Relaxed structures from a DFT study of the C54 TiSi2(001) / 7.7 N atoms per nm² / bcc Mo(110) junction

They can include metastable forms and reference structures, such as a clean host or a free molecule. Learned potentials proposed many of the starting structures, and made any amorphous part.

One of the parted halves (Mo53N6Ti), relaxed in r2SCAN with the first 22 atoms held:
60
Lattice="8.2254 0 0 0.3277 9.4739 0 0 0 36" pbc="T T F"
Mo 3.401 0.715 23.975
Mo 6.422 1.576 23.975
Mo 1.217 2.437 23.975
Mo 4.238 3.298 23.975
Mo 7.259 4.16 23.975
Mo 2.054 5.021 23.975
Mo 5.075 5.882 23.975
Mo 8.096 6.743 23.975
Mo 2.891 7.605 23.975
Mo 5.912 8.466 23.975
Mo 0.708 9.327 23.975
Mo 1.89 0.284 26.192
Mo 4.911 1.145 26.192
Mo 7.932 2.007 26.192
Mo 2.727 2.868 26.192
Mo 5.748 3.729 26.192
Mo 0.544 4.59 26.192
Mo 3.565 5.452 26.192
Mo 6.585 6.313 26.192
Mo 1.381 7.174 26.192
Mo 4.402 8.035 26.192
Mo 7.423 8.897 26.192
N 6.063 2.207 16.332
N 8.286 5.956 16.251
N 2.592 8.355 16.318
N 1.589 2.636 17.168
N 4.716 5.609 17.182
Ti 6.633 6.447 17.152
Mo 1.227 7.238 17.187
N 5.848 8.405 17.176
Mo 2.039 0.596 17.321
Mo 7.782 2.042 17.301
Mo 4.061 7.588 17.293
Mo 4.954 0.958 17.389
Mo 5.678 3.804 17.414
Mo 0.548 4.474 17.368
Mo 3.117 4.082 17.477
Mo 7.725 8.982 17.469
Mo 3.417 0.69 19.539
Mo 6.469 1.561 19.546
Mo 1.3 2.461 19.516
Mo 7.25 4.183 19.493
Mo 4.983 5.827 19.496
Mo 5.917 8.403 19.477
Mo 4.271 3.188 19.597
Mo 2.014 5.109 19.558
Mo 8.073 6.76 19.565
Mo 2.879 7.629 19.57
Mo 0.758 9.357 19.562
Mo 7.954 2.02 21.742
Mo 2.724 2.874 21.748
Mo 3.572 5.448 21.743
Mo 6.564 6.312 21.726
Mo 1.911 0.288 21.78
Mo 4.933 1.11 21.779
Mo 5.757 3.722 21.765
Mo 0.546 4.593 21.759
Mo 1.354 7.189 21.781
Mo 4.404 8.03 21.76
Mo 7.418 8.9 21.763

One of the parted halves (NSi40Ti20), relaxed in r2SCAN with the first 24 atoms held:
61
Lattice="8.2254 0 0 0.3277 9.4739 0 0 0 36" pbc="T T F"
Si 0.713 1.214 6.5
Si 3.481 1.155 6.5
Ti 6.21 1.184 6.507
Si 7.676 3.523 6.5
Ti 2.179 3.553 6.507
Si 4.908 3.582 6.5
Si 3.645 5.892 6.5
Ti 6.374 5.921 6.507
Si 0.877 5.951 6.5
Ti 2.343 8.29 6.507
Si 5.072 8.319 6.5
Si 7.84 8.26 6.5
Ti 0 0 8.623
Si 2.729 0.03 8.63
Si 1.466 2.339 8.63
Ti 4.195 2.368 8.623
Si 6.923 2.398 8.63
Ti 0.164 4.737 8.623
Si 5.66 4.707 8.63
Si 2.893 4.767 8.63
Si 1.63 7.076 8.63
Ti 4.358 7.105 8.623
Si 7.087 7.135 8.63
Si 5.824 9.444 8.63
Ti 4.113 0.004 10.772
Si 6.836 0.037 10.778
Si 5.587 2.323 10.77
Ti 0.082 2.368 10.773
Si 2.802 2.413 10.767
Si 1.555 4.702 10.778
Ti 4.276 4.733 10.771
Si 7.002 4.77 10.767
Ti 0.246 7.106 10.78
Si 2.97 7.136 10.772
Si 5.748 7.076 10.769
Si 1.714 9.439 10.767
Ti 2.092 1.194 12.901
Si 4.813 1.219 12.918
Si 7.601 1.159 12.906
Si 3.575 3.517 12.914
Ti 6.298 3.541 12.906
Si 0.792 3.576 12.904
Ti 2.242 5.92 12.928
Si 4.985 5.939 12.869
Si 7.744 5.881 12.906
Si 0.973 8.328 12.908
Si 3.736 8.273 12.875
Ti 6.474 8.291 12.923
Si 0.656 1.146 15.032
Si 7.747 3.585 15.029
Si 3.698 5.73 14.988
Ti 6.285 6.051 15.018
Ti 2.432 8.155 15.021
Si 5.032 8.481 14.995
Si 3.477 1.165 15.078
Ti 6.207 1.219 15.056
Ti 2.184 3.517 15.054
Si 4.895 3.56 15.071
Si 0.708 5.927 15.077
Si 7.998 8.291 15.079
N 4.367 7.103 15.852

One of the parted halves (Mo53N5), relaxed in r2SCAN with the first 22 atoms held:
58
Lattice="8.2254 0 0 0.3277 9.4739 0 0 0 36" pbc="T T F"
Mo 3.401 0.715 23.975
Mo 6.422 1.576 23.975
Mo 1.217 2.437 23.975
Mo 4.238 3.298 23.975
Mo 7.259 4.16 23.975
Mo 2.054 5.021 23.975
Mo 5.075 5.882 23.975
Mo 8.096 6.743 23.975
Mo 2.891 7.605 23.975
Mo 5.912 8.466 23.975
Mo 0.708 9.327 23.975
Mo 1.89 0.284 26.192
Mo 4.911 1.145 26.192
Mo 7.932 2.007 26.192
Mo 2.727 2.868 26.192
Mo 5.748 3.729 26.192
Mo 0.544 4.59 26.192
Mo 3.565 5.452 26.192
Mo 6.585 6.313 26.192
Mo 1.381 7.174 26.192
Mo 4.402 8.035 26.192
Mo 7.423 8.897 26.192
N 6.581 0.698 16.363
N 3.01 8.555 16.451
N 1.465 2.802 17.18
Mo 2.369 0.865 17.298
Mo 5.032 1.392 17.332
Mo 7.812 1.936 17.313
N 4.682 5.585 17.307
N 8.035 6.614 17.278
Mo 1.683 7.477 17.412
Mo 4.453 7.539 17.36
Mo 7.351 8.56 17.38
Mo 5.82 3.91 17.539
Mo 3.017 4.176 17.485
Mo 0.414 4.741 17.45
Mo 1.269 2.477 19.431
Mo 0.717 9.36 19.433
Mo 6.464 1.578 19.542
Mo 4.993 5.831 19.48
Mo 8.043 6.738 19.498
Mo 5.894 8.447 19.505
Mo 3.45 0.711 19.571
Mo 4.259 3.232 19.612
Mo 7.265 4.151 19.586
Mo 2.022 5.11 19.624
Mo 2.884 7.634 19.597
Mo 1.878 0.298 21.74
Mo 7.963 2.005 21.749
Mo 6.577 6.316 21.73
Mo 7.439 8.897 21.722
Mo 4.932 1.122 21.791
Mo 2.727 2.866 21.755
Mo 5.755 3.712 21.777
Mo 0.553 4.591 21.777
Mo 3.576 5.453 21.771
Mo 1.35 7.204 21.769
Mo 4.418 8.036 21.782

One of the parted halves (N3Si35Ti17), relaxed in r2SCAN with the first 24 atoms held:
55
Lattice="8.2254 0 0 0.3277 9.4739 0 0 0 36" pbc="T T F"
Si 0.713 1.214 6.5
Si 3.481 1.155 6.5
Ti 6.21 1.184 6.507
Si 7.676 3.523 6.5
Ti 2.179 3.553 6.507
Si 4.908 3.582 6.5
Si 3.645 5.892 6.5
Ti 6.374 5.921 6.507
Si 0.877 5.951 6.5
Ti 2.343 8.29 6.507
Si 5.072 8.319 6.5
Si 7.84 8.26 6.5
Ti 0 0 8.623
Si 2.729 0.03 8.63
Si 1.466 2.339 8.63
Ti 4.195 2.368 8.623
Si 6.923 2.398 8.63
Ti 0.164 4.737 8.623
Si 5.66 4.707 8.63
Si 2.893 4.767 8.63
Si 1.63 7.076 8.63
Ti 4.358 7.105 8.623
Si 7.087 7.135 8.63
Si 5.824 9.444 8.63
Ti 4.112 0.003 10.729
Si 2.81 2.449 10.748
Ti 4.281 4.766 10.744
Si 6.782 0.063 10.791
Si 5.639 2.372 10.77
Si 7.019 4.817 10.764
Si 2.907 7.092 10.806
Si 5.766 7.074 10.789
Ti 8.457 7.177 10.818
Si 1.769 9.4 10.769
Ti 0.082 2.348 10.875
Si 1.499 4.78 10.86
Si 0.369 9.424 12.723
Si 4.773 1.262 12.792
Si 3.737 3.436 12.834
Si 3.541 8.398 12.759
Si 0.739 3.721 12.942
Si 5.172 5.92 12.861
Ti 2.136 1.393 12.977
Ti 6.302 3.553 13.006
Ti 6.257 8.3 13.004
Ti 2.514 5.822 13.106
Si 7.864 6.29 13.505
N 2.275 3.583 13.75
N 7.73 4.582 13.84
N 1.205 6.717 14.174
Si 6.048 1.23 14.749
Si 4.428 7.259 14.693
Ti 2.033 8.265 14.795
Si 3.852 0.323 14.891
Si 7.792 8.84 14.949

One of the parted halves (Mo53N3Si5Ti3), relaxed in r2SCAN with the first 22 atoms held:
64
Lattice="8.2254 0 0 0.3277 9.4739 0 0 0 36" pbc="T T F"
Mo 3.401 0.715 23.975
Mo 6.422 1.576 23.975
Mo 1.217 2.437 23.975
Mo 4.238 3.298 23.975
Mo 7.259 4.16 23.975
Mo 2.054 5.021 23.975
Mo 5.075 5.882 23.975
Mo 8.096 6.743 23.975
Mo 2.891 7.605 23.975
Mo 5.912 8.466 23.975
Mo 0.708 9.327 23.975
Mo 1.89 0.284 26.192
Mo 4.911 1.145 26.192
Mo 7.932 2.007 26.192
Mo 2.727 2.868 26.192
Mo 5.748 3.729 26.192
Mo 0.544 4.59 26.192
Mo 3.565 5.452 26.192
Mo 6.585 6.313 26.192
Mo 1.381 7.174 26.192
Mo 4.402 8.035 26.192
Mo 7.423 8.897 26.192
Ti 1.541 2.218 15.17
Si 7.434 3.344 15.19
Si 4.088 3.126 15.363
Si 2.165 4.674 15.386
Si 5.777 8.212 15.443
Si 0.644 9.427 15.473
N 3.233 1.518 15.964
N 7.113 4.846 16.013
N 4.894 6.761 16.073
Ti 4.866 1.12 17.103
Ti 6.538 6.279 17.124
Mo 3.67 5.54 17.202
Mo 2.01 0.288 17.324
Mo 7.952 1.893 17.33
Mo 5.796 3.646 17.259
Mo 0.53 4.546 17.315
Mo 7.445 8.85 17.346
Mo 1.364 7.196 17.352
Mo 2.701 2.95 17.486
Mo 4.336 8.098 17.515
Mo 6.409 1.569 19.528
Mo 4.257 3.301 19.527
Mo 7.272 4.172 19.52
Mo 8.124 6.722 19.514
Mo 2.86 7.589 19.53
Mo 5.911 8.466 19.547
Mo 3.393 0.748 19.587
Mo 1.205 2.419 19.557
Mo 2.067 5.023 19.567
Mo 5.085 5.858 19.551
Mo 0.706 9.313 19.561
Mo 7.921 2.008 21.747
Mo 3.568 5.457 21.74
Mo 6.586 6.306 21.749
Mo 1.9 0.278 21.756
Mo 4.92 1.151 21.751
Mo 2.723 2.88 21.774
Mo 5.748 3.726 21.764
Mo 0.542 4.587 21.751
Mo 1.376 7.172 21.755
Mo 4.405 8.034 21.76
Mo 7.435 8.888 21.757

One of the parted halves (NSi39Ti20), relaxed in r2SCAN with the first 24 atoms held:
60
Lattice="8.2254 0 0 0.3277 9.4739 0 0 0 36" pbc="T T F"
Si 0.713 1.214 6.5
Si 3.481 1.155 6.5
Ti 6.21 1.184 6.507
Si 7.676 3.523 6.5
Ti 2.179 3.553 6.507
Si 4.908 3.582 6.5
Si 3.645 5.892 6.5
Ti 6.374 5.921 6.507
Si 0.877 5.951 6.5
Ti 2.343 8.29 6.507
Si 5.072 8.319 6.5
Si 7.84 8.26 6.5
Ti 0 0 8.623
Si 2.729 0.03 8.63
Si 1.466 2.339 8.63
Ti 4.195 2.368 8.623
Si 6.923 2.398 8.63
Ti 0.164 4.737 8.623
Si 5.66 4.707 8.63
Si 2.893 4.767 8.63
Si 1.63 7.076 8.63
Ti 4.358 7.105 8.623
Si 7.087 7.135 8.63
Si 5.824 9.444 8.63
Ti 4.115 0.011 10.749
Si 2.817 2.405 10.747
Si 1.706 9.439 10.747
Si 6.834 0.032 10.798
Si 5.586 2.321 10.813
Ti 8.302 2.357 10.777
Si 1.543 4.704 10.762
Ti 4.282 4.76 10.791
Si 6.987 4.781 10.801
Si 2.98 7.139 10.776
Si 5.757 7.086 10.792
Ti 8.47 7.094 10.774
Ti 2.101 1.192 12.842
Si 3.765 8.269 12.841
Si 4.792 1.164 12.938
Si 7.652 1.157 12.943
Si 3.531 3.526 12.85
Si 0.783 3.589 12.868
Ti 2.261 5.883 12.908
Si 7.755 5.899 12.949
Si 1.054 8.293 12.865
Ti 6.295 3.531 12.981
Si 4.964 5.966 12.961
Ti 6.513 8.308 12.995
Ti 6.186 0.931 14.991
Si 4.646 3.338 14.98
Si 7.848 3.325 15.012
Ti 2.153 3.528 14.986
Ti 6.333 6.375 15.015
Ti 2.572 8.21 14.987
Si 0.838 1.14 15.08
Si 3.414 1.074 15.096
Si 3.705 5.749 15.119
Si 0.8 5.856 15.083
Si 8.345 8.241 15.089
N 6.61 8.368 15.193

One of the parted halves (Mo53N5Si), relaxed in r2SCAN with the first 22 atoms held:
59
Lattice="8.2254 0 0 0.3277 9.4739 0 0 0 36" pbc="T T F"
Mo 3.401 0.715 23.975
Mo 6.422 1.576 23.975
Mo 1.217 2.437 23.975
Mo 4.238 3.298 23.975
Mo 7.259 4.16 23.975
Mo 2.054 5.021 23.975
Mo 5.075 5.882 23.975
Mo 8.096 6.743 23.975
Mo 2.891 7.605 23.975
Mo 5.912 8.466 23.975
Mo 0.708 9.327 23.975
Mo 1.89 0.284 26.192
Mo 4.911 1.145 26.192
Mo 7.932 2.007 26.192
Mo 2.727 2.868 26.192
Mo 5.748 3.729 26.192
Mo 0.544 4.59 26.192
Mo 3.565 5.452 26.192
Mo 6.585 6.313 26.192
Mo 1.381 7.174 26.192
Mo 4.402 8.035 26.192
Mo 7.423 8.897 26.192
N 5.924 2.366 16.28
N 1.747 5.451 16.297
N 3.844 9.466 16.379
N 5.245 5.917 17.115
Mo 4.828 1.107 17.266
Mo 7.564 1.882 17.285
N 1.272 2.392 17.263
Mo 1.905 0.473 17.373
Mo 5.73 3.937 17.402
Mo 0.59 4.346 17.406
Mo 3.312 5.377 17.364
Si 6.954 6.311 17.431
Mo 1.289 7.17 17.401
Mo 4.477 7.857 17.373
Mo 7.418 8.821 17.512
Mo 1.242 2.42 19.448
Mo 4.234 3.277 19.462
Mo 2.897 7.61 19.475
Mo 5.905 8.465 19.525
Mo 3.381 0.725 19.552
Mo 6.4 1.586 19.555
Mo 7.246 4.155 19.551
Mo 2.07 4.995 19.575
Mo 5.107 5.89 19.579
Mo 8.152 6.723 19.604
Mo 0.676 9.336 19.556
Mo 7.928 2.009 21.743
Mo 3.581 5.455 21.747
Mo 1.881 0.29 21.751
Mo 4.904 1.14 21.769
Mo 2.723 2.864 21.753
Mo 5.737 3.72 21.753
Mo 0.539 4.572 21.788
Mo 6.566 6.311 21.762
Mo 1.38 7.177 21.769
Mo 4.39 8.042 21.758
Mo 7.42 8.903 21.768

One of the parted halves (N2Si39Ti20), relaxed in r2SCAN with the first 24 atoms held:
61
Lattice="8.2254 0 0 0.3277 9.4739 0 0 0 36" pbc="T T F"
Si 0.713 1.214 6.5
Si 3.481 1.155 6.5
Ti 6.21 1.184 6.507
Si 7.676 3.523 6.5
Ti 2.179 3.553 6.507
Si 4.908 3.582 6.5
Si 3.645 5.892 6.5
Ti 6.374 5.921 6.507
Si 0.877 5.951 6.5
Ti 2.343 8.29 6.507
Si 5.072 8.319 6.5
Si 7.84 8.26 6.5
Ti 0 0 8.623
Si 2.729 0.03 8.63
Si 1.466 2.339 8.63
Ti 4.195 2.368 8.623
Si 6.923 2.398 8.63
Ti 0.164 4.737 8.623
Si 5.66 4.707 8.63
Si 2.893 4.767 8.63
Si 1.63 7.076 8.63
Ti 4.358 7.105 8.623
Si 7.087 7.135 8.63
Si 5.824 9.444 8.63
Si 2.81 2.409 10.736
Ti 4.117 0.009 10.756
Si 6.843 0.04 10.796
Si 5.587 2.322 10.806
Ti 0.081 2.36 10.773
Si 1.536 4.709 10.776
Ti 4.283 4.759 10.79
Si 6.988 4.778 10.79
Si 2.97 7.127 10.783
Si 5.759 7.09 10.799
Ti 8.459 7.09 10.794
Si 1.705 9.429 10.753
Ti 2.127 1.196 12.825
Si 3.518 3.533 12.849
Si 3.767 8.26 12.832
Si 4.794 1.177 12.937
Si 7.684 1.157 12.923
Si 0.753 3.593 12.875
Ti 2.206 5.883 12.932
Si 4.982 5.954 12.948
Si 1.059 8.302 12.897
Ti 6.282 3.517 12.969
Si 7.648 5.91 12.98
Ti 6.529 8.358 12.992
Ti 6.236 1.072 14.972
Si 4.61 3.2 14.997
Si 7.854 3.18 15.038
Ti 2.128 3.489 14.973
Si 3.635 5.535 15.011
Si 3.416 1.049 15.116
Si 0.899 1.099 15.073
Si 0.537 5.702 15.106
Ti 2.739 8.107 15.069
Si 8.397 8.173 15.127
Ti 5.966 6.75 15.202
N 6.681 8.541 15.187
N 4.17 6.922 15.904

One of the parted halves (Mo53N4Si), relaxed in r2SCAN with the first 22 atoms held:
58
Lattice="8.2254 0 0 0.3277 9.4739 0 0 0 36" pbc="T T F"
Mo 3.401 0.715 23.975
Mo 6.422 1.576 23.975
Mo 1.217 2.437 23.975
Mo 4.238 3.298 23.975
Mo 7.259 4.16 23.975
Mo 2.054 5.021 23.975
Mo 5.075 5.882 23.975
Mo 8.096 6.743 23.975
Mo 2.891 7.605 23.975
Mo 5.912 8.466 23.975
Mo 0.708 9.327 23.975
Mo 1.89 0.284 26.192
Mo 4.911 1.145 26.192
Mo 7.932 2.007 26.192
Mo 2.727 2.868 26.192
Mo 5.748 3.729 26.192
Mo 0.544 4.59 26.192
Mo 3.565 5.452 26.192
Mo 6.585 6.313 26.192
Mo 1.381 7.174 26.192
Mo 4.402 8.035 26.192
Mo 7.423 8.897 26.192
N 3.574 0.214 16.39
N 1.868 5.622 16.377
Mo 4.71 1.441 17.315
N 1.336 2.437 17.262
N 4.261 3.4 17.305
Mo 0.791 4.316 17.339
Mo 1.871 0.45 17.378
Mo 7.622 1.864 17.427
Mo 6.16 4.003 17.38
Mo 3.528 5.314 17.373
Si 6.559 6.469 17.381
Mo 1.309 7.259 17.406
Mo 4.385 8.002 17.407
Mo 7.375 8.889 17.457
Mo 1.255 2.415 19.475
Mo 4.229 3.328 19.457
Mo 8.126 6.731 19.544
Mo 2.875 7.617 19.451
Mo 5.899 8.443 19.49
Mo 3.401 0.74 19.56
Mo 6.398 1.587 19.582
Mo 7.286 4.159 19.588
Mo 2.064 5.007 19.573
Mo 5.101 5.888 19.576
Mo 0.664 9.339 19.561
Mo 3.573 5.46 21.749
Mo 1.881 0.282 21.751
Mo 4.907 1.143 21.767
Mo 7.937 2.012 21.765
Mo 2.729 2.869 21.754
Mo 5.744 3.723 21.773
Mo 0.56 4.576 21.79
Mo 6.58 6.315 21.76
Mo 1.379 7.175 21.75
Mo 4.392 8.037 21.756
Mo 7.42 8.896 21.765
